Relaxed structures from a DFT study of these cases:
- an O vacancy with added N near the interface of amorphous Al2O3 on amorphous InGaZnO4
- an O vacancy near the interface of amorphous Al2O3 on amorphous InGaZnO4

They can include metastable forms and reference structures, such as a clean host or a free molecule. Learned potentials proposed many of the starting structures, and made any amorphous part.

A periodic cell (Al52Ga20In20NO157Zn20, net moment 1 μB), relaxed in r2SCAN:
270
Lattice="11 0 0 0 11 0 0 0 25.6374" pbc="T T T"
O 7.537 9.461 0.227
Ga 8.282 3.675 0.341
O 0.447 9.897 0.287
In 2.61 3.929 0.505
Zn 6.934 0.225 0.661
Zn 3.574 0.492 0.681
O 5.731 7.154 0.698
In 10.883 6.1 1.021
In 9.396 8.983 1.048
O 8.914 5.244 1.125
Ga 5.755 5.261 1.102
O 5.919 3.187 1.183
In 3.647 7.452 1.191
O 3.9 5.323 1.372
O 3.118 2.175 1.634
O 9.108 2.586 1.622
Zn 0.005 2.877 1.649
O 3.404 9.754 1.605
O 1.514 7.515 1.682
O 0.453 0.961 1.765
Zn 1.53 9.575 1.897
O 0.893 4.506 2.165
O 5.839 0.249 2.349
O 8.847 10.51 2.47
Ga 5.828 2.074 2.584
O 9.624 7.462 2.638
O 6.446 5.528 2.899
Zn 8.497 5.758 2.991
Ga 10.399 0.27 3.083
O 4.381 7.675 3.168
Ga 2.865 1.996 3.429
Zn 8.872 2.841 3.514
O 0.429 9.71 3.527
In 4.335 9.862 3.509
O 7.19 2.036 3.831
O 1.162 6.779 3.753
O 4.62 2.65 3.893
Ga 1.394 4.869 3.92
Zn 5.042 4.659 3.979
Ga 10.734 7.982 4
O 2.932 0.327 4.133
In 7.443 10.889 4.157
O 1.642 2.994 4.325
O 9.374 4.493 4.309
In 6.109 7.305 4.348
Zn 3.003 7.09 4.404
O 10.119 1.429 4.494
O 3.243 5.149 4.539
O 6.086 9.373 4.494
Zn 1.638 10.173 5.047
O 7.952 6.862 5.129
O 3.009 8.839 5.172
Ga 5.716 2.383 5.522
O 8.811 10.042 5.537
Zn 0.094 2.986 5.613
O 6.19 4.186 5.56
O 0.876 4.932 5.826
O 10.695 8.094 5.803
O 6.607 0.867 5.96
In 8.31 4.941 6.02
O 5.027 6.799 6.13
In 2.795 4.016 6.351
In 9.794 0.556 6.522
O 4.123 2.291 6.581
In 8.716 8.223 6.675
O 0.861 10.743 6.741
Zn 0.323 6.508 6.775
O 9.694 2.659 7.01
In 3.911 8.295 6.989
Zn 2.708 0.918 7.118
O 1.459 2.538 7.147
O 4.158 10.394 7.348
Zn 5.643 5.377 7.385
O 9.462 6.257 7.443
O 1.768 7.664 7.632
In 6.359 10.812 7.695
O 7.419 4.442 7.843
O 7.039 8.799 7.83
Ga 0.819 9.273 7.892
O 3.979 4.49 8.006
O 8.44 0.417 8.176
In 8.072 2.554 8.528
Ga 4.391 2.709 8.548
O 6.058 1.88 8.644
O 10.113 9.015 8.599
In 0.238 3.055 8.79
O 3.301 1.176 9.117
Zn 8.553 5.507 9.067
O 4.194 8.328 9.096
O 5.902 6.113 9.272
Ga 3.867 10.223 9.253
O 1.941 9.757 9.353
O 10.934 1.103 9.484
Zn 2.246 7.598 9.603
O 9.442 3.797 9.661
In 6.306 8.14 9.686
O 5.688 10.403 9.843
O 1.679 3.899 10.007
In 9.341 10.962 10.049
Zn 1.621 0.514 10.105
Ga 9.983 7.904 10.136
O 8.313 7.069 10.242
O 4.527 3.417 10.376
Ga 4.689 5.281 10.354
O 0.48 6.923 10.39
Zn 6.082 1.292 10.559
O 8.035 1.536 10.599
O 3.192 6.396 10.776
Ga 2.869 3.004 11.184
O 9.752 9.371 11.303
In 1.196 5.322 11.607
O 2.16 1.398 11.683
In 9.181 2.865 11.736
O 3.393 9.364 11.806
O 5.432 5.926 12.025
Zn 7.526 6.294 11.988
Ga 4.223 7.508 11.97
O 5.903 8.477 11.964
O 5.196 1.228 12.239
O 10.957 3.672 12.273
O 8.113 4.548 12.397
Zn 5.016 10.327 12.368
O 2.831 4.223 12.537
O 10.102 1.046 12.722
Ga 0.921 1.272 13.02
Ga 9.8 8.957 13.116
O 8.309 7.763 13.225
Ga 2.293 9.126 13.302
Zn 4.343 4.891 13.433
O 0.547 8.29 13.409
O 3.254 7.367 13.5
O 0.579 5.625 13.642
Ga 5.925 2.037 13.68
O 7.782 2.187 13.748
Ga 6.695 8.446 13.774
O 1.536 10.76 13.882
O 5.868 3.841 14.016
Al 0.062 4.004 14.067
Al 7.742 4.068 14.054
O 6.253 10.201 14.055
O 0.964 2.499 14.338
Al 0.648 7.002 14.646
O 9.497 9.944 14.618
In 9.307 1.073 14.772
O 9.428 3.807 14.838
O 7.464 5.596 15.027
O 3.133 9.256 15.087
O 5.733 7.621 15.219
O 4.125 5.713 15.335
Al 3.648 7.528 15.317
O 5.312 1.457 15.367
O 10.215 7.255 15.624
Al 1.96 10.46 15.617
O 1.979 6.798 15.74
Al 6.178 10.937 15.662
O 3.072 3.42 15.818
Al 5.825 5.708 15.819
Al 8.648 6.506 16.036
Al 1.412 2.534 16.075
O 0.666 4.28 16.063
Al 2.452 5.069 16.077
Al 9.84 8.992 16.105
O 7.819 0.326 16.209
O 2.258 1.011 16.297
Al 4.597 2.776 16.397
O 8.182 8.255 16.352
O 0.498 9.678 16.35
O 10.527 1.881 16.476
Al 9.809 3.585 16.659
O 5.741 4.117 16.762
O 5.532 9.76 16.793
Al 6.513 8.229 16.932
O 8.063 2.822 17.236
O 8.918 5.158 17.185
O 3.959 7.676 17.298
O 6.634 6.402 17.366
Al 7.27 4.339 17.617
O 2.752 10.185 17.708
Al 7.888 1.163 17.763
O 4.303 1.957 17.919
O 2.518 5.228 17.853
Al 4.202 9.318 17.86
O 1.54 2.599 18.041
Al 2.642 1.075 18.131
Al 1.008 9.603 18.058
Al 2.729 6.891 18.337
O 10.312 3.527 18.484
O 10.166 9.108 18.489
O 6.481 0.542 18.642
Al 10.875 1.799 18.607
Al 1.147 4.318 18.632
O 1.366 7.967 18.553
O 9.311 0.819 18.741
O 6.734 8.514 18.713
O 0.868 0.221 18.801
O 0.107 5.762 18.87
Al 7.185 6.796 19.149
Al 9.447 5.061 19.2
Al 10.681 7.452 19.244
O 7.45 4.763 19.327
O 8.929 6.851 19.316
Al 5.127 1.541 19.463
Al 9.463 10.301 19.625
O 4.547 9.353 19.653
Al 6.374 9.977 19.796
O 3.331 0.933 19.88
O 3.423 6.771 19.97
O 1.866 4.252 20.336
O 0.439 1.933 20.409
O 5.928 6.405 20.358
O 5.992 2.815 20.461
O 7.989 10.161 20.511
Al 0.979 0.221 20.681
Al 6.147 4.635 20.791
Al 4.819 7.775 20.789
O 2.087 9.779 20.816
O 5.563 0.369 20.867
O 9.75 4.718 20.928
Al 3.763 10.525 20.925
O 0.099 7.495 20.971
O 10.451 10.38 21.039
Al 2.925 5.481 21.068
Al 1.284 2.999 21.462
O 6.177 8.784 21.486
O 4.368 4.595 21.642
Al 1.666 8.185 21.711
Al 6.597 1.654 21.834
Al 0.021 5.802 21.8
O 3.571 8.199 22.079
Al 7.591 9.595 22.142
O 1.784 6.28 22.157
O 8.27 2.324 22.269
O 7.169 4.857 22.311
Al 8.874 4.22 22.406
O 0.994 0.524 22.493
O 2.692 2.487 22.492
O 0.397 3.956 22.621
O 3.86 10.938 22.737
Al 10.594 10.275 22.824
Al 4.147 3.386 22.923
O 6.946 0.059 23.012
O 9.073 9.068 22.975
O 5.614 2.412 23.125
O 9.735 5.938 23.065
O 0.81 8.947 23.18
Al 2.47 0.878 23.281
Al 6.538 5.748 23.724
O 4.957 6.4 23.699
Al 4.025 7.843 23.731
Al 5.318 10.777 23.749
Al 9.255 7.45 23.811
Al 8.752 1.725 23.886
O 10.028 0.498 24.198
O 9.333 3.527 24.224
O 7.524 7.177 24.168
Al 0.131 3.874 24.324
O 5.238 9.085 24.319
O 4.075 3.462 24.694
O 2.198 0.549 24.944
O 2.688 7.945 24.922
Al 0.961 8.484 24.869
Al 5.727 2.63 25.012
O 6.688 4.579 25.09
O 5.205 0.796 25.219
O 7.521 1.926 25.173
O 1.062 5.076 25.185
Al 6.515 8.212 25.211
N 10.328 7.645 25.294
O 0.59 2.533 25.357
Al 0.506 0.715 25.537

A periodic cell (Al52Ga20In20NO157Zn20, net moment 1 μB), relaxed in r2SCAN:
270
Lattice="11 0 0 0 11 0 0 0 25.6374" pbc="T T T"
Ga 8.324 3.768 0.109
O 9.227 5.479 0.294
O 7.511 9.451 0.296
O 0.42 10.025 0.25
In 2.566 3.928 0.423
O 5.725 7.13 0.627
Zn 6.856 0.213 0.651
Zn 3.531 0.576 0.665
In 9.442 9.192 0.969
Ga 5.681 5.254 1.087
In 3.635 7.507 1.069
O 5.781 3.219 1.163
O 1.478 7.783 1.171
O 3.83 5.367 1.327
In 0.113 6.185 1.259
O 3.045 2.223 1.643
Zn 10.928 2.979 1.582
O 3.397 9.845 1.582
O 0.292 1.081 1.71
O 9.016 3.108 1.655
Zn 1.521 9.689 1.853
O 0.898 4.493 2.245
O 5.834 0.294 2.372
O 8.836 10.579 2.477
Ga 5.842 2.129 2.574
O 9.648 7.426 2.553
O 6.465 5.555 2.858
Ga 10.391 0.327 3.099
O 4.339 7.718 3.088
Zn 8.42 5.993 3.246
Ga 2.862 2.054 3.438
O 0.414 9.742 3.491
In 4.302 9.914 3.476
Zn 8.851 2.942 3.56
O 1.089 6.74 3.692
O 7.21 2.068 3.805
O 4.628 2.689 3.894
Zn 5.035 4.702 3.989
Ga 1.371 4.892 4.004
Ga 10.756 7.988 3.962
O 2.899 0.372 4.126
In 7.402 10.92 4.137
O 9.362 4.608 4.323
Zn 2.902 7.141 4.26
O 1.686 3.03 4.417
In 5.997 7.354 4.366
O 10.114 1.502 4.491
O 6.03 9.413 4.498
O 3.244 5.212 4.571
Zn 1.62 10.207 5.04
O 7.887 6.89 5.075
O 2.974 8.85 5.126
Ga 5.697 2.421 5.531
O 8.78 10.079 5.507
O 6.198 4.218 5.552
Zn 0.128 2.973 5.673
O 10.634 8.103 5.758
O 6.592 0.903 5.946
O 0.866 4.934 5.908
In 8.296 4.95 6.062
O 5.03 6.832 6.172
In 2.796 4.046 6.383
In 9.757 0.586 6.508
O 4.123 2.322 6.597
In 8.685 8.26 6.649
O 0.818 10.759 6.724
Zn 0.284 6.544 6.761
O 9.667 2.69 7.005
In 3.841 8.309 6.961
Zn 2.708 0.94 7.125
O 1.465 2.541 7.193
O 4.121 10.409 7.325
Zn 5.632 5.412 7.417
O 9.406 6.297 7.429
O 1.725 7.703 7.618
In 6.337 10.828 7.674
O 7.024 8.817 7.812
O 7.392 4.447 7.868
Ga 0.795 9.316 7.909
O 3.984 4.507 8.036
O 8.424 0.428 8.164
In 8.063 2.559 8.549
Ga 4.39 2.72 8.573
O 10.091 9.034 8.602
O 6.052 1.88 8.652
In 0.234 3.068 8.822
O 3.303 1.179 9.129
Zn 8.532 5.519 9.083
O 4.166 8.337 9.066
Ga 3.853 10.23 9.239
O 5.897 6.131 9.295
O 1.925 9.776 9.359
O 10.927 1.105 9.482
Zn 2.235 7.607 9.596
O 9.432 3.81 9.665
In 6.285 8.162 9.677
O 5.681 10.397 9.811
O 1.69 3.899 10.021
In 9.336 10.951 10.033
Zn 1.615 0.532 10.119
Ga 9.975 7.907 10.136
O 8.303 7.083 10.241
O 4.527 3.42 10.395
Ga 4.68 5.286 10.367
O 0.471 6.917 10.368
Zn 6.084 1.266 10.565
O 8.037 1.527 10.598
O 3.186 6.408 10.773
Ga 2.871 3.003 11.212
O 9.758 9.373 11.301
In 1.195 5.326 11.61
O 2.164 1.393 11.702
In 9.177 2.847 11.758
O 3.382 9.363 11.815
O 5.428 5.928 12.033
Zn 7.519 6.29 11.989
Ga 4.22 7.51 11.976
O 5.894 8.484 11.959
O 5.196 1.219 12.241
O 10.954 3.669 12.265
O 8.109 4.542 12.393
Zn 4.99 10.324 12.409
O 2.834 4.236 12.545
O 10.108 1.037 12.734
Ga 0.927 1.246 13.044
Ga 9.8 8.949 13.111
O 8.304 7.761 13.212
Ga 2.288 9.117 13.317
Zn 4.348 4.892 13.446
O 0.545 8.274 13.401
O 3.253 7.354 13.502
O 0.576 5.615 13.636
Ga 5.928 2.029 13.684
O 7.786 2.176 13.737
Ga 6.693 8.438 13.776
O 1.529 10.74 13.913
O 5.873 3.832 14.014
Al 0.065 3.992 14.064
Al 7.745 4.062 14.053
O 6.248 10.193 14.06
O 0.985 2.501 14.331
Al 0.648 6.988 14.643
O 9.497 9.933 14.612
In 9.306 1.064 14.783
O 9.431 3.792 14.832
O 7.468 5.585 15.027
O 3.14 9.24 15.088
O 5.742 7.607 15.22
O 4.133 5.7 15.34
Al 3.653 7.512 15.321
O 5.317 1.448 15.37
O 10.211 7.235 15.61
O 1.98 6.783 15.731
Al 1.966 10.429 15.658
Al 6.181 10.927 15.67
O 3.076 3.407 15.818
Al 5.833 5.693 15.83
Al 8.649 6.487 16.046
Al 1.414 2.519 16.076
O 0.666 4.267 16.061
Al 2.452 5.055 16.074
Al 9.84 8.971 16.088
O 7.823 0.307 16.213
O 2.256 0.998 16.301
Al 4.596 2.761 16.407
O 8.19 8.241 16.355
O 0.488 9.647 16.37
O 10.536 1.869 16.462
Al 9.819 3.568 16.661
O 5.751 4.099 16.771
O 5.537 9.743 16.792
Al 6.522 8.216 16.938
O 8.076 2.793 17.228
O 8.928 5.135 17.183
O 3.965 7.658 17.286
O 6.655 6.386 17.369
Al 7.29 4.308 17.619
O 2.734 10.148 17.675
Al 7.895 1.138 17.775
O 2.521 5.215 17.843
Al 4.198 9.304 17.847
O 4.29 1.931 17.916
O 1.539 2.583 18.045
Al 2.628 1.044 18.138
Al 0.992 9.569 18.088
Al 2.747 6.871 18.341
O 10.312 3.504 18.497
O 10.184 9.074 18.54
O 6.479 0.521 18.641
Al 10.886 1.78 18.63
Al 1.168 4.301 18.64
O 1.382 7.937 18.588
O 9.328 0.795 18.739
O 6.762 8.495 18.715
O 0.881 0.204 18.809
O 0.123 5.732 18.905
Al 7.218 6.785 19.15
Al 9.468 5.03 19.234
O 7.482 4.713 19.331
O 8.951 6.814 19.337
Al 10.7 7.423 19.302
Al 5.104 1.491 19.455
O 4.561 9.326 19.623
Al 9.474 10.284 19.651
Al 6.389 9.953 19.81
O 3.341 0.86 19.868
O 3.493 6.725 19.939
O 1.917 4.233 20.32
O 0.452 1.916 20.426
O 5.971 2.78 20.431
O 5.975 6.375 20.354
O 7.992 10.195 20.513
Al 0.965 0.191 20.715
Al 4.87 7.757 20.739
Al 6.156 4.597 20.757
O 2.062 9.748 20.825
O 5.549 0.331 20.875
Al 3.751 10.437 20.942
O 9.772 4.7 20.983
O 0.097 7.434 21.038
Al 2.97 5.47 21.055
O 10.467 10.329 21.053
Al 1.352 2.971 21.448
O 6.225 8.78 21.456
O 4.402 4.563 21.619
Al 6.57 1.616 21.786
Al 1.657 8.176 21.775
Al 0.095 5.744 21.858
O 3.633 8.27 21.983
O 8.251 2.234 22.162
O 1.867 6.294 22.157
Al 7.641 9.606 22.161
Al 8.838 4.014 22.326
O 7.197 4.791 22.279
O 2.763 2.399 22.412
O 0.979 0.485 22.521
O 0.589 3.969 22.629
O 3.86 10.893 22.765
Al 4.16 3.345 22.88
Al 10.568 10.19 22.875
O 6.977 0.126 23.019
O 5.633 2.395 23.114
O 9.054 9.253 23.068
Al 2.466 0.848 23.268
O 9.962 5.651 23.289
O 0.864 8.921 23.273
Al 6.512 5.698 23.647
O 4.988 6.419 23.556
Al 4.159 7.917 23.605
Al 5.347 10.805 23.731
Al 8.64 1.588 23.819
O 9.292 3.382 24.076
O 10.02 0.551 24.239
O 7.558 7.044 24.2
O 5.404 9.094 24.223
Al 0.031 4.119 24.274
Al 9.225 6.612 24.51
O 4.066 3.474 24.646
O 2.893 8.088 24.783
O 2.162 0.704 24.95
Al 5.709 2.635 25.004
Al 1.131 8.486 25.005
O 6.669 4.554 25.052
O 5.183 0.798 25.217
O 7.503 1.925 25.196
O 1.076 5.226 25.23
Al 6.586 8.183 25.18
O 0.542 2.721 25.333
N 10.337 7.806 25.267
Al 0.439 0.855 25.462

A periodic cell (Al52Ga20In20NO157Zn20, charge +4, net moment 1 μB), relaxed in r2SCAN:
270
Lattice="11 0 0 0 11 0 0 0 25.6374" pbc="T T T"
O 9.438 6.003 0.087
O 7.525 9.466 0.174
O 0.043 9.76 0.242
In 2.755 3.938 0.539
O 5.833 7.266 0.746
Zn 3.508 0.451 0.814
O 1.447 7.769 0.812
Zn 6.429 10.707 0.943
In 3.713 7.585 1.052
In 9.262 8.967 1.14
O 5.774 3.234 1.196
Ga 5.791 5.357 1.158
O 3.924 5.47 1.277
In 0.329 6.093 1.279
Zn 0.108 2.849 1.5
O 9.285 3.624 1.531
O 0.066 0.934 1.61
O 2.917 2.127 1.627
O 3.233 9.693 1.622
Zn 1.369 9.478 1.885
O 1.076 4.361 2.197
O 5.303 0.326 2.268
O 9.722 7.298 2.493
Ga 5.837 2.073 2.575
O 8.78 10.317 2.667
O 6.507 5.554 2.904
Ga 10.321 0.215 3.132
O 4.381 7.707 3.114
Zn 8.459 5.901 3.29
O 7.397 1.779 3.42
Zn 8.908 2.9 3.392
Ga 2.893 1.99 3.479
O 1.165 6.678 3.463
O 0.376 9.637 3.495
In 4.246 9.854 3.58
O 4.661 2.633 3.906
Ga 1.411 4.811 3.99
Ga 10.791 7.844 3.957
O 2.821 0.298 4.119
Zn 5.084 4.69 4.065
O 9.361 4.506 4.312
Zn 2.969 7.06 4.293
O 10.092 1.524 4.351
O 1.7 2.963 4.424
In 6.088 7.396 4.375
O 6.126 9.464 4.395
In 7.606 10.917 4.428
O 3.259 5.15 4.554
Zn 1.567 10.102 5.048
O 7.969 6.876 5.064
O 2.974 8.777 5.148
O 6.265 4.103 5.513
Ga 5.591 2.39 5.641
Zn 0.058 2.779 5.613
O 10.703 7.997 5.721
O 0.832 4.902 5.825
O 8.943 10.155 5.827
O 6.614 0.952 5.991
In 8.329 4.883 6.064
O 5.066 6.78 6.121
In 2.706 4.002 6.391
O 4.011 2.265 6.584
In 8.763 8.218 6.724
Zn 0.311 6.466 6.801
O 0.949 10.672 6.78
In 3.915 8.255 6.988
In 9.914 0.455 7.126
Zn 2.671 0.851 7.124
O 9.624 2.596 7.061
O 1.382 2.497 7.171
Zn 5.623 5.406 7.446
O 9.435 6.22 7.42
O 4.171 10.349 7.357
O 1.813 7.576 7.607
In 6.343 10.815 7.748
O 6.984 8.773 7.77
O 7.368 4.458 7.857
Ga 0.89 9.174 7.902
O 3.959 4.478 7.984
O 10.147 8.903 8.443
O 8.309 0.385 8.489
O 5.964 1.885 8.604
In 7.977 2.572 8.574
Ga 4.297 2.702 8.562
In 0.182 3.092 8.789
O 3.25 1.146 9.092
Zn 8.496 5.545 9.074
O 4.183 8.281 9.098
O 10.818 1.008 9.24
O 5.893 6.096 9.324
Ga 3.839 10.173 9.285
O 1.929 9.714 9.375
Zn 2.248 7.53 9.604
O 9.414 3.852 9.658
In 6.3 8.15 9.665
O 5.634 10.405 9.899
Zn 1.53 0.526 9.967
O 1.643 3.902 9.998
Ga 9.968 7.948 10.069
O 8.288 7.118 10.216
O 0.446 6.925 10.35
O 4.476 3.393 10.39
Ga 4.68 5.258 10.398
In 9.268 0.232 10.472
Zn 5.938 1.379 10.552
O 7.853 1.793 10.676
O 3.163 6.348 10.807
Ga 2.812 2.996 11.194
O 9.718 9.376 11.254
O 2.064 1.379 11.573
In 1.174 5.334 11.591
In 9.107 3.077 11.718
O 3.421 9.342 11.768
Zn 7.476 6.395 11.98
Ga 4.215 7.488 11.978
O 5.918 8.431 11.985
O 5.389 5.898 12.066
O 5.141 1.225 12.271
O 10.968 3.62 12.281
Zn 5.054 10.312 12.309
O 10.029 1.014 12.384
O 8.092 4.689 12.475
O 2.759 4.161 12.592
Ga 0.819 1.253 12.882
Ga 9.794 8.955 13.055
Ga 2.285 9.144 13.234
O 8.31 7.783 13.269
O 0.542 8.304 13.342
Zn 4.305 4.84 13.44
O 3.213 7.381 13.492
O 0.518 5.626 13.592
Ga 5.942 2.023 13.671
O 7.811 2.224 13.733
Ga 6.685 8.46 13.796
O 1.472 10.766 13.782
O 5.848 3.824 14.05
Al 0.023 4 14.067
Al 7.701 4.105 14.09
O 6.27 10.215 14.062
O 0.615 2.291 14.364
O 9.51 10.048 14.513
Al 0.65 7.016 14.566
In 9.348 1.174 14.764
O 9.387 3.85 14.863
O 7.427 5.599 15.097
O 3.065 9.276 15.075
O 5.72 7.626 15.249
O 4.079 5.716 15.34
Al 3.592 7.54 15.293
O 5.341 1.47 15.374
O 10.209 7.313 15.522
Al 1.858 10.476 15.512
O 1.932 6.798 15.719
Al 6.218 10.961 15.66
O 3.024 3.397 15.765
Al 5.774 5.735 15.837
O 0.655 4.261 15.919
Al 1.358 2.51 16.048
Al 2.393 5.056 16.033
Al 8.681 6.538 15.968
Al 9.804 9.04 15.959
O 7.86 0.39 16.209
O 2.193 0.982 16.268
Al 4.589 2.802 16.348
O 8.187 8.281 16.33
O 0.432 9.706 16.338
O 10.509 1.949 16.598
Al 9.821 3.681 16.666
O 5.709 4.148 16.8
O 5.568 9.787 16.812
Al 6.522 8.232 16.926
O 8.993 5.279 17.208
O 3.923 7.704 17.25
O 8.097 2.942 17.25
O 6.634 6.404 17.419
Al 7.28 4.46 17.588
Al 7.908 1.272 17.736
O 2.342 5.254 17.827
Al 4.172 9.353 17.782
O 2.705 10.183 17.765
O 4.261 1.956 17.861
O 1.562 2.608 18.027
Al 0.953 9.599 18.039
Al 2.617 1.066 18.084
Al 2.712 6.898 18.272
Al 10.884 1.851 18.549
O 10.425 3.682 18.49
O 6.489 0.641 18.625
O 1.308 7.918 18.555
O 10.173 9.142 18.589
O 6.782 8.516 18.722
O 0.831 0.235 18.792
O 9.295 0.949 18.774
Al 1.232 4.254 18.803
Al 7.264 6.814 19.148
O 7.505 4.776 19.344
Al 5.084 1.597 19.389
Al 9.451 5.01 19.356
O 9.013 6.817 19.437
Al 10.691 7.521 19.367
O 0.243 5.72 19.64
O 4.589 9.412 19.584
Al 9.484 10.417 19.608
Al 6.402 10.05 19.681
O 3.573 6.73 19.825
O 3.332 0.974 19.878
O 0.544 1.999 20.393
O 5.933 2.883 20.438
O 2.192 4.103 20.36
O 6.043 6.434 20.403
O 7.985 10.226 20.453
Al 1.014 0.269 20.635
Al 4.915 7.814 20.616
Al 6.206 4.686 20.8
O 5.574 0.397 20.855
O 2.137 9.828 20.855
Al 3.809 10.566 20.892
O 9.681 4.412 21.02
Al 3.08 5.499 21.004
O 0.079 7.989 21.036
O 10.427 10.595 21.04
Al 1.524 2.889 21.486
O 6.18 8.83 21.475
Al 0.166 5.451 21.597
Al 1.826 8.194 21.609
Al 6.55 1.695 21.678
O 4.477 4.678 21.795
O 1.799 6.353 21.86
O 3.684 8.136 21.93
Al 7.605 9.62 22.054
O 8.202 2.18 22.229
Al 8.792 3.868 22.369
O 7.226 4.767 22.363
O 1.024 0.545 22.508
O 2.813 2.352 22.622
O 0.689 3.962 22.579
Al 10.265 7.847 22.605
O 10.134 6.19 22.845
O 9.127 9.164 22.814
Al 10.589 10.453 22.784
O 3.869 10.857 22.751
Al 4.233 3.329 22.933
O 7.109 0.081 23.053
O 5.575 2.154 23.116
O 0.686 8.867 23.297
Al 2.474 0.739 23.378
Al 4.389 8.149 23.509
Al 5.381 0.034 23.691
Al 8.35 1.241 23.764
Al 6.893 5.767 23.768
O 5.628 6.921 23.755
O 9.896 0.471 24.136
O 9.432 3.726 24.06
O 5.488 9.348 24.241
Al 0.234 3.848 24.256
O 7.972 7.13 24.459
O 4.224 3.554 24.676
O 3.093 8.216 24.658
Al 1.487 8.929 24.945
O 1.98 10.981 24.937
O 7.511 2.058 25.095
Al 5.701 2.569 25.137
Al 6.541 8.159 25.061
O 0.634 2.374 25.169
O 6.863 4.745 25.217
O 5.112 0.827 25.271
O 1.135 4.978 25.258
N 9.124 7.173 25.288
Al 0.26 0.612 25.471
Ga 8.372 3.678 25.629
